Relaxed crystal structures

Ba3Ti3O8 (P-1), relaxed in r2SCAN+U:
{"group": "P-1", "cell": {"a": 5.642, "b": 5.744, "c": 6.998, "alpha": 87.88, "beta": 89.24, "gamma": 61.1}, "sites": [["Ba", "1a", 0, 0, 0], ["Ba", "2i", 0.3364, 0.3288, 0.6694], ["Ti", "1b", 0, 0, 0.5], ["Ti", "2i", 0.3194, 0.3631, 0.1847], ["O", "1c", 0, 0.5, 0], ["O", "1e", 0.5, 0.5, 0], ["O", "2i", 0.1682, 0.6586, 0.335], ["O", "2i", 0.1685, 0.161, 0.3252], ["O", "2i", 0.3476, 0.8353, 0.6795]]}

Fe7Ti3O15 (Cc), relaxed in r2SCAN+U:
{"group": "Cc", "cell": {"a": 9.663, "b": 5.093, "c": 21.195, "beta": 94.5}, "sites": [["Fe", "4a", 0, 0.2354, 0], ["Fe", "4a", 0.0952, 0.2545, 0.4435], ["Fe", "4a", 0.1079, 0.2615, 0.3017], ["Fe", "4a", 0.1976, 0.239, 0.7427], ["Fe", "4a", 0.2008, 0.2495, 0.6005], ["Fe", "4a", 0.2974, 0.235, 0.9], ["Fe", "4a", 0.3989, 0.2498, 0.1991], ["Ti", "4a", 0.2948, 0.2453, 0.0378], ["Ti", "4a", 0.4003, 0.2661, 0.3421], ["Ti", "4a", 0.4938, 0.2408, 0.6447], ["O", "4a", 0.0228, 0.0894, 0.7856], ["O", "4a", 0.0544, 0.4365, 0.2184], ["O", "4a", 0.0769, 0.0789, 0.6596], ["O", "4a", 0.1178, 0.3978, 0.0887], ["O", "4a", 0.1567, 0.0649, 0.5212], ["O", "4a", 0.1762, 0.4047, 0.9658], ["O", "4a", 0.2223, 0.1239, 0.3827], ["O", "4a", 0.2534, 0.4472, 0.8163], ["O", "4a", 0.2822, 0.0986, 0.2624], ["O", "4a", 0.3192, 0.3729, 0.6808], ["O", "4a", 0.3496, 0.048, 0.1139], ["O", "4a", 0.3768, 0.4256, 0.5621], ["O", "4a", 0.4197, 0.1133, 0.9862], ["O", "4a", 0.4513, 0.4584, 0.4141], ["O", "4a", 0.4855, 0.0627, 0.8582]]}
